Relaxed structures: Pnma LaInO3(100) on P42/mnm SnO2(100)

1 cell of LaInO3(100) on 3 of SnO2(100), with [001] along [01-1]; the film is strained by +1.2% and −4.2% in the plane and +1.5% along its normal. The learned potential PET-MAD placed the film on the substrate, for up to three pairs of terminations. DFT then relaxed up to 6 Å on each side of the interface, with the rest of the substrate held and the rest of the film rigid, and the same atoms of each slab alone.

The strained slab of Pnma LaInO3(100) alone (14 In, 14 La and 42 O atoms), relaxed in r2SCAN+rVV10:
70
Lattice="3.2048 4.7519 0 -6.4097 4.7519 0 0 0 33.6" pbc="T T F"
O 0.348 0.621 6.873
O -2.626 2.827 6.879
O 0.368 3.877 7.356
La -1.596 8.19 7.492
In 1.433 2.138 7.813
In -1.588 4.382 7.826
O -3.448 5.394 7.85
La 1.565 5.77 7.986
O -1.031 6.205 8.908
O -3.52 8.03 8.933
O 0.653 1.496 9.683
O -1.877 3.398 9.679
O 1.183 5.16 10.433
La -3.172 5.819 10.395
In -0.021 6.875 10.751
In -3.253 9.272 10.756
O -4.461 3.856 10.944
La -0.048 3.249 11.154
O -1.382 5.743 11.985
O -3.826 7.556 11.961
O 0.214 0.965 12.582
O -2.251 2.795 12.605
La -1.66 7.997 13.436
O 0.36 3.871 13.489
In -1.632 4.518 13.781
In -4.836 6.894 13.782
O -3.624 5.163 14.071
La 1.602 5.788 14.123
O -1.016 6.241 14.959
O -3.478 8.072 14.978
O 0.587 1.488 15.617
O -1.874 3.321 15.598
O 1.183 5.164 16.505
La -3.206 5.79 16.454
In -0.029 6.894 16.794
In -3.234 9.27 16.795
La -0.059 3.244 17.139
O -4.448 3.871 17.086
O -1.39 5.718 17.995
O -3.85 7.547 17.973
O 0.214 0.965 18.611
O -2.251 2.795 18.634
O 0.36 3.871 19.519
La -1.66 7.997 19.465
In -1.632 4.518 19.811
In -4.836 6.894 19.812
O -3.624 5.163 20.101
La 1.602 5.788 20.153
O -1.016 6.241 20.988
O -3.478 8.072 21.007
O 0.587 1.488 21.647
O -1.874 3.321 21.627
La -3.212 5.792 22.438
O 1.208 5.19 22.622
In -0.03 6.918 22.843
In -3.21 9.272 22.841
La -0.083 3.218 23.215
O -4.445 3.879 23.163
O -1.385 5.651 23.914
O -3.913 7.541 23.906
O 0.251 1.009 24.669
O -2.23 2.822 24.7
La -1.62 8.008 25.612
O 0.206 3.673 25.702
In -1.673 4.662 25.766
In -4.688 6.899 25.783
La 1.534 5.588 26.123
O -3.634 5.153 26.229
O -0.64 6.205 26.736
O -3.609 8.408 26.739
